Relaxed structures: Cu(001) on ZrO2(111) (baddeleyite structure)

The metal film is strained to fit the substrate, and the learned potential PET-MAD placed it. DFT then relaxed the substrate's upper half and the film's two nearest planes, with the rest of the film rigid.

The substrate's slab alone (24 O and 12 Zr atoms), relaxed in r2SCAN+rVV10:
36
Lattice="7.3281 0 0 -3.1438 6.7435 0 0 0 26.1113" pbc="T T F"
O 3.321 3.567 5.5
O -1.075 2.902 5.769
O 1.007 5.459 5.839
O -2.502 6.27 6.024
Zr 2.987 5.273 6.437
Zr -0.751 4.881 6.503
Zr 4.346 2.312 6.693
Zr 0.361 1.599 6.773
O 5.783 0.697 7.093
O 2.431 1.574 7.156
O 4.626 4.117 7.619
O 0.308 3.471 7.751
O -0.534 5.826 8.326
O 2.45 5.175 8.499
O 0.43 0.945 8.73
O 4.364 1.859 8.908
Zr 2.452 0.881 9.282
Zr 5.877 0.402 9.359
Zr 0.571 4.445 9.516
Zr 3.999 3.961 9.652
O 2.143 2.976 9.977
O -1.299 3.893 10.163
O 0.857 6.41 10.381
O 3.842 5.771 10.563
O 6.141 1.372 11.14
O 1.826 0.728 11.265
O 4.034 3.286 11.754
O 0.686 4.139 11.779
Zr -1.218 3.243 12.12
Zr 2.118 2.526 12.192
Zr 0.332 6.31 12.443
Zr 4.063 6.711 12.382
O -1.498 5.314 12.862
O 2.309 6.122 13.049
O 0.211 1.943 13.122
O 3.146 1.273 13.381

The strained film alone (32 Cu atoms), relaxed in r2SCAN+rVV10:
32
Lattice="7.3281 0 0 -3.1438 6.7435 0 0 0 26.1113" pbc="T T F"
Cu 0.474 0.017 15.463
Cu 4.138 0.017 15.463
Cu 2.436 1.703 15.463
Cu 6.1 1.703 15.463
Cu 0.734 3.389 15.463
Cu 4.398 3.389 15.463
Cu -0.968 5.075 15.463
Cu 2.696 5.075 15.463
Cu 2.305 0.018 17.242
Cu 5.97 0.018 17.242
Cu 0.604 1.704 17.242
Cu 4.268 1.704 17.242
Cu -1.098 3.39 17.242
Cu 2.566 3.39 17.242
Cu 0.864 5.076 17.242
Cu 4.528 5.076 17.242
Cu 0.474 0.018 19.088
Cu 4.138 0.018 19.088
Cu 2.436 1.704 19.088
Cu 6.1 1.704 19.088
Cu 0.734 3.39 19.088
Cu 4.398 3.39 19.088
Cu -0.968 5.076 19.088
Cu 2.696 5.076 19.088
Cu 2.306 0.018 20.869
Cu 5.97 0.018 20.869
Cu 0.604 1.704 20.869
Cu 4.268 1.704 20.869
Cu -1.098 3.39 20.869
Cu 2.566 3.39 20.869
Cu 0.864 5.076 20.869
Cu 4.528 5.076 20.869
